Relaxed structures from a DFT study of an adlayer of iPr-dad on Ni(111)

They can include metastable forms and reference structures, such as a clean host or a free molecule. Learned potentials proposed many of the starting structures, and made any amorphous part.

A slab (C8H16N2Ni100, net moment 63.4 μB), relaxed in rev-vdW-DF2 with the first 50 atoms held:
126
Lattice="12.3637 0 0 -6.1818 10.7072 0 0 0 27.5" pbc="T T F"
Ni 0 0 6
Ni 2.473 0 6
Ni 4.946 0 6
Ni 7.418 0 6
Ni 9.891 0 6
Ni -1.236 2.141 6
Ni 1.236 2.141 6
Ni 3.709 2.141 6
Ni 6.182 2.141 6
Ni 8.655 2.141 6
Ni -2.473 4.283 6
Ni 0 4.283 6
Ni 2.473 4.283 6
Ni 4.946 4.283 6
Ni 7.418 4.283 6
Ni -3.709 6.424 6
Ni -1.236 6.424 6
Ni 1.236 6.424 6
Ni 3.709 6.424 6
Ni 6.182 6.424 6
Ni -4.946 8.566 6
Ni -2.473 8.566 6
Ni 0 8.566 6
Ni 2.473 8.566 6
Ni 4.946 8.566 6
Ni 0 1.428 8.019
Ni 2.473 1.428 8.019
Ni 4.946 1.428 8.019
Ni 7.418 1.428 8.019
Ni 9.891 1.428 8.019
Ni -1.236 3.569 8.019
Ni 1.236 3.569 8.019
Ni 3.709 3.569 8.019
Ni 6.182 3.569 8.019
Ni 8.655 3.569 8.019
Ni -2.473 5.71 8.019
Ni 0 5.71 8.019
Ni 2.473 5.71 8.019
Ni 4.946 5.71 8.019
Ni 7.418 5.71 8.019
Ni -3.709 7.852 8.019
Ni -1.236 7.852 8.019
Ni 1.236 7.852 8.019
Ni 3.709 7.852 8.019
Ni 6.182 7.852 8.019
Ni -4.946 9.993 8.019
Ni -2.473 9.993 8.019
Ni 0 9.993 8.019
Ni 2.473 9.993 8.019
Ni 4.946 9.993 8.019
Ni 1.24 0.705 10.026
Ni 3.716 0.716 10.031
Ni 6.183 0.714 10.025
Ni 8.654 0.711 10.02
Ni 11.135 0.712 10.022
Ni 2.477 2.847 10.024
Ni 0.005 2.854 10.03
Ni 7.417 2.854 10.02
Ni 9.893 2.856 10.032
Ni -1.234 5 10.03
Ni 1.239 4.997 10.026
Ni 3.709 4.993 10.035
Ni 6.177 5.007 10.038
Ni 8.658 5.003 10.022
Ni -2.477 7.144 10.025
Ni -0.004 7.144 10.024
Ni 2.469 7.14 10.035
Ni -3.715 9.276 10.033
Ni -1.231 9.283 10.031
Ni 3.716 9.269 10.038
Ni 4.946 2.882 10.063
Ni 4.93 7.129 10.069
Ni 7.395 7.132 10.06
Ni 1.26 9.267 10.064
Ni 6.166 9.262 10.06
Ni 0.02 0.018 12.021
Ni 2.485 0.007 12.033
Ni 4.949 0.005 12.032
Ni 7.413 0.014 12.021
Ni 9.893 0.063 11.991
Ni 1.229 2.125 12.032
Ni 3.716 2.144 12.03
Ni 6.188 2.134 12.021
Ni 8.659 2.146 12.026
Ni -1.232 2.152 12.03
Ni 2.419 4.217 12.009
Ni -2.463 4.286 12.03
Ni -0.017 4.275 12.031
Ni 7.472 4.256 11.989
Ni -3.686 6.437 12.02
Ni -1.257 6.43 12.031
Ni 1.15 6.413 12.008
Ni -4.925 8.581 12.032
Ni -2.462 8.576 12.032
Ni 0.003 8.574 12.029
Ni 4.983 4.307 12.135
Ni 3.54 6.33 12.079
Ni 6.227 6.438 12.122
Ni 2.512 8.587 12.132
Ni 4.979 8.602 12.121
N 5.484 5.543 13.635
N 3.835 8.408 13.638
C 4.156 5.853 13.964
C 3.437 7.105 13.968
H 7.211 4.519 14.177
H 3.804 10.417 14.17
H 3.617 5.08 14.53
H 2.498 7.026 14.534
C 6.332 4.936 14.715
C 3.727 9.449 14.712
H 1.548 9.451 14.749
H 5.25 3.044 14.756
H 7.327 6.831 15.089
H 5.865 9.371 15.09
C 5.652 3.791 15.46
C 2.394 9.434 15.455
C 6.83 6.029 15.655
C 4.922 9.343 15.655
H 6.395 3.29 16.098
H 4.839 4.143 16.113
H 2.294 8.558 16.113
H 2.328 10.331 16.087
H 5.993 6.464 16.223
H 4.881 8.405 16.229
H 7.548 5.606 16.373
H 4.911 10.181 16.367

A slab (C8H16N2Ni100, net moment 63.4 μB), relaxed in rev-vdW-DF2 with the first 50 atoms held:
126
Lattice="12.3637 0 0 -6.1818 10.7072 0 0 0 27.5" pbc="T T F"
Ni 0 0 6
Ni 2.473 0 6
Ni 4.946 0 6
Ni 7.418 0 6
Ni 9.891 0 6
Ni -1.236 2.141 6
Ni 1.236 2.141 6
Ni 3.709 2.141 6
Ni 6.182 2.141 6
Ni 8.655 2.141 6
Ni -2.473 4.283 6
Ni 0 4.283 6
Ni 2.473 4.283 6
Ni 4.946 4.283 6
Ni 7.418 4.283 6
Ni -3.709 6.424 6
Ni -1.236 6.424 6
Ni 1.236 6.424 6
Ni 3.709 6.424 6
Ni 6.182 6.424 6
Ni -4.946 8.566 6
Ni -2.473 8.566 6
Ni 0 8.566 6
Ni 2.473 8.566 6
Ni 4.946 8.566 6
Ni 0 1.428 8.019
Ni 2.473 1.428 8.019
Ni 4.946 1.428 8.019
Ni 7.418 1.428 8.019
Ni 9.891 1.428 8.019
Ni -1.236 3.569 8.019
Ni 1.236 3.569 8.019
Ni 3.709 3.569 8.019
Ni 6.182 3.569 8.019
Ni 8.655 3.569 8.019
Ni -2.473 5.71 8.019
Ni 0 5.71 8.019
Ni 2.473 5.71 8.019
Ni 4.946 5.71 8.019
Ni 7.418 5.71 8.019
Ni -3.709 7.852 8.019
Ni -1.236 7.852 8.019
Ni 1.236 7.852 8.019
Ni 3.709 7.852 8.019
Ni 6.182 7.852 8.019
Ni -4.946 9.993 8.019
Ni -2.473 9.993 8.019
Ni 0 9.993 8.019
Ni 2.473 9.993 8.019
Ni 4.946 9.993 8.019
Ni 1.248 0.714 10.031
Ni 6.18 0.712 10.028
Ni 11.116 0.716 10.023
Ni 0.002 2.849 10.025
Ni 4.947 2.849 10.032
Ni 7.416 2.85 10.031
Ni 2.482 2.856 10.024
Ni 9.881 2.856 10.022
Ni -1.238 4.989 10.027
Ni 1.24 4.992 10.03
Ni 3.719 4.997 10.026
Ni 6.183 5.006 10.033
Ni 8.646 5 10.025
Ni -2.476 7.133 10.018
Ni 0.002 7.135 10.028
Ni 2.479 7.132 10.022
Ni -1.237 9.28 10.021
Ni 1.239 9.282 10.02
Ni 3.722 9.278 10.038
Ni 3.686 0.698 10.069
Ni 8.674 0.7 10.064
Ni 4.952 7.161 10.059
Ni 7.411 7.168 10.067
Ni -3.722 9.278 10.053
Ni 6.185 9.296 10.07
Ni -0.006 0.19 12.035
Ni 3.713 2.134 12.03
Ni 6.179 2.136 12.032
Ni 8.646 2.135 12.028
Ni -1.274 2.219 12.003
Ni 1.272 2.212 12.009
Ni 0 4.296 12.03
Ni 2.484 4.295 12.032
Ni 4.946 4.271 12.033
Ni 7.413 4.269 12.032
Ni 9.876 4.296 12.029
Ni -1.227 6.408 12.016
Ni 1.232 6.412 12.029
Ni 3.705 6.399 12.021
Ni 6.179 6.405 12.034
Ni 8.653 6.398 12.012
Ni -2.42 8.532 11.992
Ni 2.421 8.529 11.992
Ni 0.003 8.556 12.023
Ni -1.225 10.702 12.027
Ni 1.22 10.702 12.025
Ni 4.939 8.525 12.118
Ni 3.695 10.657 12.136
Ni -4.926 8.531 12.173
Ni -3.697 10.649 12.17
N 4.531 9.617 13.631
N -4.562 9.649 13.71
C -5.492 10.693 13.89
C 5.423 10.66 13.911
H -2.343 7.938 14.209
H 2.888 8.516 14.265
H 1.07 0.863 14.437
H 11.183 0.81 14.457
H -1.977 10.412 14.628
H -3.895 7.176 14.678
H 8.617 0.226 14.814
C 3.666 9.138 14.754
C -3.174 7.964 14.944
C -3.825 9.333 14.983
H 4.947 7.417 15.099
H 2.94 0.714 15.372
C -2.806 10.412 15.356
C 2.967 10.265 15.51
C 4.494 8.24 15.672
H -4.617 9.309 15.757
H -2.737 7.73 15.928
H 9.852 0.154 16.112
H 5.3 8.818 16.153
H 2.227 9.831 16.199
H -2.393 10.205 16.355
H 3.857 7.815 16.461

A slab (C8H16N2Ni100, net moment 63.4 μB), relaxed in rev-vdW-DF2 with the first 50 atoms held:
126
Lattice="12.3637 0 0 -6.1818 10.7072 0 0 0 27.5" pbc="T T F"
Ni 0 0 6
Ni 2.473 0 6
Ni 4.946 0 6
Ni 7.418 0 6
Ni 9.891 0 6
Ni -1.236 2.141 6
Ni 1.236 2.141 6
Ni 3.709 2.141 6
Ni 6.182 2.141 6
Ni 8.655 2.141 6
Ni -2.473 4.283 6
Ni 0 4.283 6
Ni 2.473 4.283 6
Ni 4.946 4.283 6
Ni 7.418 4.283 6
Ni -3.709 6.424 6
Ni -1.236 6.424 6
Ni 1.236 6.424 6
Ni 3.709 6.424 6
Ni 6.182 6.424 6
Ni -4.946 8.566 6
Ni -2.473 8.566 6
Ni 0 8.566 6
Ni 2.473 8.566 6
Ni 4.946 8.566 6
Ni 0 1.428 8.019
Ni 2.473 1.428 8.019
Ni 4.946 1.428 8.019
Ni 7.418 1.428 8.019
Ni 9.891 1.428 8.019
Ni -1.236 3.569 8.019
Ni 1.236 3.569 8.019
Ni 3.709 3.569 8.019
Ni 6.182 3.569 8.019
Ni 8.655 3.569 8.019
Ni -2.473 5.71 8.019
Ni 0 5.71 8.019
Ni 2.473 5.71 8.019
Ni 4.946 5.71 8.019
Ni 7.418 5.71 8.019
Ni -3.709 7.852 8.019
Ni -1.236 7.852 8.019
Ni 1.236 7.852 8.019
Ni 3.709 7.852 8.019
Ni 6.182 7.852 8.019
Ni -4.946 9.993 8.019
Ni -2.473 9.993 8.019
Ni 0 9.993 8.019
Ni 2.473 9.993 8.019
Ni 4.946 9.993 8.019
Ni 1.242 0.712 10.03
Ni 3.713 0.706 10.024
Ni 8.653 0.713 10.02
Ni 11.13 0.714 10.032
Ni 0.003 2.859 10.03
Ni 2.475 2.856 10.026
Ni 4.945 2.851 10.035
Ni 7.414 2.865 10.038
Ni 9.894 2.862 10.022
Ni -1.241 5.003 10.025
Ni 1.232 5.003 10.024
Ni 3.705 4.999 10.034
Ni -2.478 7.134 10.033
Ni 0.005 7.142 10.031
Ni 4.952 7.128 10.037
Ni -3.705 9.271 10.025
Ni -1.23 9.281 10.031
Ni 1.237 9.279 10.025
Ni 3.708 9.277 10.02
Ni 6.19 9.278 10.022
Ni 6.183 0.74 10.063
Ni 6.166 4.987 10.07
Ni 8.631 4.99 10.061
Ni 2.496 7.125 10.064
Ni 7.402 7.12 10.059
Ni 0.005 0.01 12.03
Ni 4.952 0.002 12.029
Ni 9.895 0.004 12.026
Ni -1.227 2.144 12.03
Ni 1.219 2.133 12.031
Ni 3.655 2.075 12.009
Ni 8.708 2.115 11.989
Ni -2.45 4.295 12.021
Ni -0.021 4.289 12.031
Ni 2.386 4.272 12.008
Ni -3.689 6.439 12.032
Ni -1.226 6.435 12.032
Ni 1.239 6.433 12.029
Ni -4.925 8.584 12.021
Ni -2.461 8.573 12.033
Ni 0.004 8.571 12.032
Ni 2.467 8.579 12.021
Ni 4.948 8.628 11.991
Ni -3.716 10.691 12.032
Ni 1.242 10.7 12.021
Ni 6.219 2.165 12.134
Ni 4.776 4.189 12.078
Ni 7.464 4.295 12.125
Ni 3.748 6.446 12.132
Ni 6.215 6.46 12.12
N 6.715 3.399 13.636
N 5.074 6.267 13.637
C 5.387 3.712 13.963
C 4.673 4.966 13.968
H 8.45 2.398 14.19
H 5.022 8.279 14.16
H 4.845 2.94 14.527
H 3.734 4.89 14.534
H 6.511 0.875 14.711
C 7.555 2.788 14.72
C 4.968 7.313 14.708
H 2.789 7.282 14.778
H 8.503 4.697 15.145
H 7.112 7.274 15.052
C 6.885 1.618 15.434
C 3.646 7.282 15.471
C 6.179 7.231 15.632
C 8.014 3.875 15.688
H 7.624 1.123 16.081
H 6.051 1.943 16.076
H 3.571 6.409 16.137
H 3.576 8.183 16.098
H 7.159 4.279 16.25
H 6.165 6.294 16.21
H 6.165 8.072 16.341
H 8.729 3.454 16.41

A slab (C8H16N2Ni100, net moment 63.4 μB), relaxed in rev-vdW-DF2 with the first 50 atoms held:
126
Lattice="12.3637 0 0 -6.1818 10.7072 0 0 0 27.5" pbc="T T F"
Ni 0 0 6
Ni 2.473 0 6
Ni 4.946 0 6
Ni 7.418 0 6
Ni 9.891 0 6
Ni -1.236 2.141 6
Ni 1.236 2.141 6
Ni 3.709 2.141 6
Ni 6.182 2.141 6
Ni 8.655 2.141 6
Ni -2.473 4.283 6
Ni 0 4.283 6
Ni 2.473 4.283 6
Ni 4.946 4.283 6
Ni 7.418 4.283 6
Ni -3.709 6.424 6
Ni -1.236 6.424 6
Ni 1.236 6.424 6
Ni 3.709 6.424 6
Ni 6.182 6.424 6
Ni -4.946 8.566 6
Ni -2.473 8.566 6
Ni 0 8.566 6
Ni 2.473 8.566 6
Ni 4.946 8.566 6
Ni 0 1.428 8.019
Ni 2.473 1.428 8.019
Ni 4.946 1.428 8.019
Ni 7.418 1.428 8.019
Ni 9.891 1.428 8.019
Ni -1.236 3.569 8.019
Ni 1.236 3.569 8.019
Ni 3.709 3.569 8.019
Ni 6.182 3.569 8.019
Ni 8.655 3.569 8.019
Ni -2.473 5.71 8.019
Ni 0 5.71 8.019
Ni 2.473 5.71 8.019
Ni 4.946 5.71 8.019
Ni 7.418 5.71 8.019
Ni -3.709 7.852 8.019
Ni -1.236 7.852 8.019
Ni 1.236 7.852 8.019
Ni 3.709 7.852 8.019
Ni 6.182 7.852 8.019
Ni -4.946 9.993 8.019
Ni -2.473 9.993 8.019
Ni 0 9.993 8.019
Ni 2.473 9.993 8.019
Ni 4.946 9.993 8.019
Ni 1.236 0.71 10.035
Ni 3.704 0.724 10.038
Ni 6.185 0.72 10.022
Ni 8.657 0.717 10.03
Ni 11.13 0.714 10.026
Ni -0.004 2.857 10.035
Ni 7.414 2.861 10.025
Ni 9.887 2.861 10.024
Ni 1.243 4.986 10.038
Ni 6.176 4.993 10.033
Ni 8.66 5 10.031
Ni -2.472 7.137 10.025
Ni -0.001 7.136 10.02
Ni 2.481 7.136 10.022
Ni 4.95 7.13 10.026
Ni 7.425 7.14 10.031
Ni -1.238 9.278 10.02
Ni 1.239 9.28 10.032
Ni 3.714 9.278 10.03
Ni 6.186 9.272 10.024
Ni 2.457 2.846 10.069
Ni 4.923 2.849 10.06
Ni -1.213 4.984 10.064
Ni 3.693 4.979 10.06
Ni -3.708 9.306 10.063
Ni 7.428 0.003 12.03
Ni 8.634 2.147 12.031
Ni 11.041 2.13 12.008
Ni 6.205 2.154 12.02
Ni -2.47 4.291 12.029
Ni 4.966 4.298 12.032
Ni 7.428 4.293 12.032
Ni -3.705 6.429 12.032
Ni -1.241 6.438 12.021
Ni 3.729 6.442 12.022
Ni 6.194 6.431 12.033
Ni 1.239 6.487 11.991
Ni 4.938 8.549 12.032
Ni -4.939 8.568 12.029
Ni -2.467 8.558 12.021
Ni 0.004 8.57 12.026
Ni 2.477 8.576 12.03
Ni 6.128 10.641 12.009
Ni -1.183 10.68 11.989
Ni 3.692 10.699 12.031
Ni 2.51 0.023 12.134
Ni 1.068 2.046 12.079
Ni 3.755 2.154 12.122
Ni 0.039 4.304 12.133
Ni 2.506 4.318 12.122
N 3.012 1.258 13.635
N 1.362 4.122 13.639
C 1.684 1.567 13.964
C 0.964 2.819 13.967
H 4.737 0.229 14.173
H 1.344 6.13 14.177
H 1.145 0.794 14.529
H 0.026 2.739 14.534
C 3.859 0.647 14.713
H -0.924 5.181 14.738
C 1.255 5.161 14.716
H -3.41 9.466 14.752
H 4.862 2.538 15.088
H 3.39 5.061 15.108
C -0.083 5.154 15.449
C -3.004 10.21 15.457
C 4.362 1.738 15.653
C 2.442 5.041 15.666
H -0.195 4.275 16.103
H -0.146 6.048 16.086
H -2.261 9.706 16.093
H -3.814 10.563 16.113
H 3.528 2.175 16.223
H 2.388 4.102 16.238
H 5.08 1.311 16.37
H 2.435 5.878 16.38

A slab (C8H16N2Ni100, net moment 63.5 μB), relaxed in rev-vdW-DF2 with the first 50 atoms held:
126
Lattice="12.3637 0 0 -6.1818 10.7072 0 0 0 27.5" pbc="T T F"
Ni 0 0 6
Ni 2.473 0 6
Ni 4.946 0 6
Ni 7.418 0 6
Ni 9.891 0 6
Ni -1.236 2.141 6
Ni 1.236 2.141 6
Ni 3.709 2.141 6
Ni 6.182 2.141 6
Ni 8.655 2.141 6
Ni -2.473 4.283 6
Ni 0 4.283 6
Ni 2.473 4.283 6
Ni 4.946 4.283 6
Ni 7.418 4.283 6
Ni -3.709 6.424 6
Ni -1.236 6.424 6
Ni 1.236 6.424 6
Ni 3.709 6.424 6
Ni 6.182 6.424 6
Ni -4.946 8.566 6
Ni -2.473 8.566 6
Ni 0 8.566 6
Ni 2.473 8.566 6
Ni 4.946 8.566 6
Ni 0 1.428 8.019
Ni 2.473 1.428 8.019
Ni 4.946 1.428 8.019
Ni 7.418 1.428 8.019
Ni 9.891 1.428 8.019
Ni -1.236 3.569 8.019
Ni 1.236 3.569 8.019
Ni 3.709 3.569 8.019
Ni 6.182 3.569 8.019
Ni 8.655 3.569 8.019
Ni -2.473 5.71 8.019
Ni 0 5.71 8.019
Ni 2.473 5.71 8.019
Ni 4.946 5.71 8.019
Ni 7.418 5.71 8.019
Ni -3.709 7.852 8.019
Ni -1.236 7.852 8.019
Ni 1.236 7.852 8.019
Ni 3.709 7.852 8.019
Ni 6.182 7.852 8.019
Ni -4.946 9.993 8.019
Ni -2.473 9.993 8.019
Ni 0 9.993 8.019
Ni 2.473 9.993 8.019
Ni 4.946 9.993 8.019
Ni 1.242 0.724 10.038
Ni 3.709 0.709 10.034
Ni 6.181 0.714 10.026
Ni 8.654 0.717 10.03
Ni 11.126 0.72 10.022
Ni 4.949 2.857 10.034
Ni 7.424 2.861 10.024
Ni 9.897 2.861 10.025
Ni -1.229 4.992 10.033
Ni 3.703 4.987 10.038
Ni 8.651 5 10.031
Ni -2.478 7.139 10.031
Ni -0.002 7.129 10.026
Ni 2.466 7.136 10.022
Ni 4.948 7.136 10.021
Ni 7.418 7.138 10.026
Ni -1.239 9.271 10.024
Ni 1.233 9.278 10.03
Ni 3.708 9.28 10.032
Ni 6.185 9.278 10.021
Ni 0.024 2.849 10.059
Ni 2.489 2.846 10.069
Ni 1.254 4.979 10.06
Ni 6.159 4.983 10.064
Ni -3.709 9.306 10.064
Ni 9.878 0.002 12.029
Ni 6.263 2.132 12.007
Ni 8.671 2.147 12.03
Ni 11.101 2.152 12.02
Ni -0.022 4.296 12.031
Ni 7.412 4.292 12.029
Ni 9.877 4.293 12.031
Ni -1.252 6.431 12.032
Ni 1.214 6.442 12.021
Ni 6.183 6.437 12.023
Ni 8.646 6.429 12.032
Ni 3.704 6.487 11.992
Ni 0.003 8.549 12.03
Ni -2.483 8.566 12.029
Ni 2.464 8.576 12.03
Ni 4.938 8.57 12.028
Ni 7.407 8.558 12.023
Ni -1.188 10.641 12.007
Ni 1.249 10.7 12.03
Ni 6.124 10.68 11.991
Ni 2.431 0.023 12.132
Ni 3.873 2.046 12.076
Ni 1.189 2.153 12.122
Ni 2.439 4.317 12.123
Ni 4.904 4.307 12.133
N 1.931 1.257 13.637
N 3.587 4.12 13.638
C 3.26 1.565 13.963
C 3.983 2.815 13.963
H 0.203 0.236 14.178
H 3.612 6.126 14.182
H 3.799 0.791 14.527
H 4.923 2.733 14.526
C 1.086 0.647 14.716
C 3.695 5.156 14.719
H 5.875 5.166 14.745
H -4.022 9.458 14.742
H 0.101 2.544 15.105
H 1.559 5.065 15.106
C 5.032 5.14 15.455
C -4.419 10.201 15.452
C 0.594 1.736 15.664
C 2.506 5.038 15.666
H 5.138 4.26 16.107
H 5.097 6.033 16.094
H -5.161 9.7 16.09
H -3.602 10.546 16.104
H 1.434 2.162 16.235
H 2.553 4.096 16.234
H -0.125 1.311 16.38
H 2.516 5.871 16.384

A slab (C16H32N4Ni100, net moment 62.4 μB), relaxed in rev-vdW-DF2 with the first 50 atoms held:
152
Lattice="12.3637 0 0 -6.1818 10.7072 0 0 0 27.5" pbc="T T F"
Ni 0 0 6
Ni 2.473 0 6
Ni 4.946 0 6
Ni 7.418 0 6
Ni 9.891 0 6
Ni -1.236 2.141 6
Ni 1.236 2.141 6
Ni 3.709 2.141 6
Ni 6.182 2.141 6
Ni 8.655 2.141 6
Ni -2.473 4.283 6
Ni 0 4.283 6
Ni 2.473 4.283 6
Ni 4.946 4.283 6
Ni 7.418 4.283 6
Ni -3.709 6.424 6
Ni -1.236 6.424 6
Ni 1.236 6.424 6
Ni 3.709 6.424 6
Ni 6.182 6.424 6
Ni -4.946 8.566 6
Ni -2.473 8.566 6
Ni 0 8.566 6
Ni 2.473 8.566 6
Ni 4.946 8.566 6
Ni 0 1.428 8.019
Ni 2.473 1.428 8.019
Ni 4.946 1.428 8.019
Ni 7.418 1.428 8.019
Ni 9.891 1.428 8.019
Ni -1.236 3.569 8.019
Ni 1.236 3.569 8.019
Ni 3.709 3.569 8.019
Ni 6.182 3.569 8.019
Ni 8.655 3.569 8.019
Ni -2.473 5.71 8.019
Ni 0 5.71 8.019
Ni 2.473 5.71 8.019
Ni 4.946 5.71 8.019
Ni 7.418 5.71 8.019
Ni -3.709 7.852 8.019
Ni -1.236 7.852 8.019
Ni 1.236 7.852 8.019
Ni 3.709 7.852 8.019
Ni 6.182 7.852 8.019
Ni -4.946 9.993 8.019
Ni -2.473 9.993 8.019
Ni 0 9.993 8.019
Ni 2.473 9.993 8.019
Ni 4.946 9.993 8.019
Ni 1.229 0.734 10.029
Ni 3.701 0.731 10.038
Ni 6.188 0.711 10.003
Ni 8.659 0.711 10.024
Ni 11.128 0.707 10.011
Ni 0.001 2.866 10.03
Ni 4.936 2.852 10.033
Ni 7.429 2.863 10.009
Ni 9.893 2.877 10.02
Ni 1.231 4.99 10.044
Ni -0.019 7.136 10.039
Ni 2.472 7.136 10.009
Ni 4.95 7.134 10.012
Ni 7.431 7.126 10.039
Ni -3.722 9.284 10.014
Ni -1.239 9.281 10.01
Ni 1.213 9.264 10.05
Ni 3.711 9.276 10.017
Ni 6.206 9.261 10.046
Ni 2.469 2.87 10.056
Ni -1.215 5.019 10.127
Ni 3.708 4.988 10.053
Ni 6.162 4.973 10.051
Ni 8.664 5.025 10.062
Ni -2.468 7.146 10.083
Ni 2.428 0.042 11.985
Ni 4.991 0.045 11.977
Ni 6.25 2.117 11.977
Ni 8.658 2.128 12.025
Ni 11.069 2.096 11.978
Ni 7.424 4.256 12.017
Ni 9.878 4.271 12.041
Ni 6.125 6.372 11.989
Ni 1.258 6.469 11.972
Ni 3.724 6.484 12.011
Ni 2.483 8.578 12.009
Ni 4.935 8.567 12.016
Ni -2.489 8.744 12.031
Ni 1.251 10.699 12.012
Ni 3.702 10.691 12.023
Ni 6.162 10.664 11.998
Ni 1.211 2.087 12.072
Ni 3.714 2.102 12.091
Ni 2.467 4.436 12.122
Ni -0.012 8.547 12.11
Ni 7.399 8.502 12.119
Ni -0.004 4.203 12.168
Ni 4.947 4.213 12.16
Ni -1.199 6.401 12.222
Ni 8.645 6.383 12.154
N 0.813 3.061 13.639
N 4.125 3.121 13.641
N -4.138 7.512 13.653
N -0.829 7.646 13.703
C -3.251 8.566 13.915
C -1.806 8.631 13.912
C 1.732 4.046 14.019
C 3.172 4.089 14.002
H -0.891 1.967 14.095
H 5.771 1.982 14.182
H 6.551 6.469 14.278
H 1.562 9.018 14.326
H -3.687 9.432 14.435
H -1.454 9.541 14.424
H 0.791 6.671 14.54
H 1.317 4.858 14.632
H 3.555 4.941 14.584
H 6.063 8.91 14.635
C -0.123 2.525 14.676
C 5.028 2.609 14.72
H 6.353 4.314 14.722
H -1.315 4.326 14.783
C 7.303 7.122 14.765
C 0.107 7.473 14.864
H 1.101 0.762 14.958
H 3.689 0.949 15.114
C 0.958 8.702 15.193
H 8.584 5.458 15.328
C 5.791 3.708 15.448
C 6.56 8.294 15.403
C -0.842 3.605 15.47
H 0.346 9.558 15.519
C 0.593 1.521 15.572
C 4.25 1.71 15.676
C 8.072 6.309 15.803
H -1.363 6.212 15.869
H 5.126 4.364 16.032
H 1.645 8.453 16.018
H -5.137 8.935 16.002
H -1.633 3.143 16.081
H 6.51 3.254 16.146
C -0.675 7.032 16.101
H 5.785 7.901 16.079
H -0.136 1.017 16.226
H 1.339 2.022 16.208
H -0.163 4.14 16.151
H 3.537 2.297 16.275
H -3.542 6.94 16.303
H 4.944 1.207 16.369
H -1.262 7.875 16.502
H 7.384 5.925 16.572
H 0.017 6.702 16.891

A slab (C16H32N4Ni100, net moment 62.2 μB), relaxed in rev-vdW-DF2 with the first 50 atoms held:
152
Lattice="12.3637 0 0 -6.1818 10.7072 0 0 0 27.5" pbc="T T F"
Ni 0 0 6
Ni 2.473 0 6
Ni 4.946 0 6
Ni 7.418 0 6
Ni 9.891 0 6
Ni -1.236 2.141 6
Ni 1.236 2.141 6
Ni 3.709 2.141 6
Ni 6.182 2.141 6
Ni 8.655 2.141 6
Ni -2.473 4.283 6
Ni 0 4.283 6
Ni 2.473 4.283 6
Ni 4.946 4.283 6
Ni 7.418 4.283 6
Ni -3.709 6.424 6
Ni -1.236 6.424 6
Ni 1.236 6.424 6
Ni 3.709 6.424 6
Ni 6.182 6.424 6
Ni -4.946 8.566 6
Ni -2.473 8.566 6
Ni 0 8.566 6
Ni 2.473 8.566 6
Ni 4.946 8.566 6
Ni 0 1.428 8.019
Ni 2.473 1.428 8.019
Ni 4.946 1.428 8.019
Ni 7.418 1.428 8.019
Ni 9.891 1.428 8.019
Ni -1.236 3.569 8.019
Ni 1.236 3.569 8.019
Ni 3.709 3.569 8.019
Ni 6.182 3.569 8.019
Ni 8.655 3.569 8.019
Ni -2.473 5.71 8.019
Ni 0 5.71 8.019
Ni 2.473 5.71 8.019
Ni 4.946 5.71 8.019
Ni 7.418 5.71 8.019
Ni -3.709 7.852 8.019
Ni -1.236 7.852 8.019
Ni 1.236 7.852 8.019
Ni 3.709 7.852 8.019
Ni 6.182 7.852 8.019
Ni -4.946 9.993 8.019
Ni -2.473 9.993 8.019
Ni 0 9.993 8.019
Ni 2.473 9.993 8.019
Ni 4.946 9.993 8.019
Ni 1.22 0.708 10.008
Ni 3.728 0.712 10.01
Ni 8.657 0.712 10.015
Ni 2.462 2.83 10.04
Ni 7.408 2.848 10.014
Ni 0.008 2.853 10.03
Ni 9.887 2.858 10.016
Ni -1.239 5.002 10.015
Ni 1.241 4.993 10.012
Ni 3.711 4.986 10.027
Ni 6.174 5.009 10.034
Ni 8.652 5.01 10.011
Ni -0.002 7.14 10.013
Ni 2.475 7.141 10.034
Ni -2.477 7.163 10.047
Ni -3.717 9.262 10.004
Ni -1.231 9.287 10.04
Ni 3.724 9.272 10.044
Ni 6.167 0.696 10.064
Ni 11.147 0.708 10.05
Ni 4.941 2.873 10.066
Ni 4.935 7.138 10.077
Ni 7.391 7.14 10.063
Ni 1.269 9.27 10.051
Ni 6.166 9.299 10.121
Ni -3.704 10.694 11.917
Ni 7.448 0.008 12.022
Ni 9.896 0.057 11.994
Ni 6.197 2.123 12.025
Ni 8.648 2.146 12.016
Ni 3.738 2.153 12.022
Ni 11.081 2.187 11.997
Ni 2.419 4.228 11.992
Ni -2.474 4.3 12.012
Ni -0.019 4.295 12.007
Ni 7.473 4.253 11.98
Ni -3.68 6.431 12.015
Ni -1.242 6.413 12.019
Ni 1.171 6.399 12.005
Ni -4.934 8.548 12.027
Ni 0.077 8.535 11.992
Ni 1.195 2.146 12.098
Ni 4.991 4.293 12.127
Ni 3.56 6.318 12.066
Ni 6.23 6.424 12.136
Ni -2.406 8.554 12.117
Ni 2.537 8.586 12.144
Ni 4.982 8.603 12.163
Ni -1.178 10.681 12.18
Ni 0.007 0.063 12.273
N 5.498 5.504 13.647
N -2.062 9.715 13.648
C 2.353 0.78 13.729
N 3.82 8.338 13.67
N 0.979 1.129 13.757
C -3.421 10.086 13.786
C 3.416 7.02 13.946
C 4.161 5.784 13.957
H 3.073 1.521 14.142
H -1.103 2.915 14.117
H 7.19 4.405 14.147
H -4.105 9.391 14.298
H -0.404 8.776 14.446
H 4.114 10.244 14.4
H 3.62 4.992 14.497
H 2.464 6.919 14.491
H 1.675 9.874 14.534
C 6.34 4.857 14.705
H 5.198 3.007 14.751
H -2.34 7.238 14.798
C -1.355 9.176 14.843
C 3.744 9.29 14.82
H 10.841 1.423 15.01
C 0.604 1.879 14.993
C -0.853 2.296 15.002
H 1.232 2.796 15.015
H 7.407 6.707 15.061
H 5.698 0.408 15.294
C 2.331 9.518 15.346
C 5.634 3.733 15.458
C -2.105 8.033 15.524
H 5.705 8.688 15.532
C 6.916 5.913 15.643
H 1.895 8.605 15.782
C -1.051 10.324 15.806
H -1.066 2.909 15.892
C 4.688 8.829 15.926
H -3.041 8.376 15.993
H 6.37 3.201 16.081
H 4.843 4.109 16.126
H 2.352 10.287 16.135
H 0.391 0.081 16.194
H 4.198 0.052 16.198
C 0.934 1.036 16.229
H 2.009 0.817 16.298
H 7.663 5.453 16.309
H 6.128 6.362 16.266
H -1.475 7.603 16.318
H 4.345 7.873 16.352
H 4.715 9.569 16.739
H -0.461 9.961 16.661
H 0.636 1.573 17.142
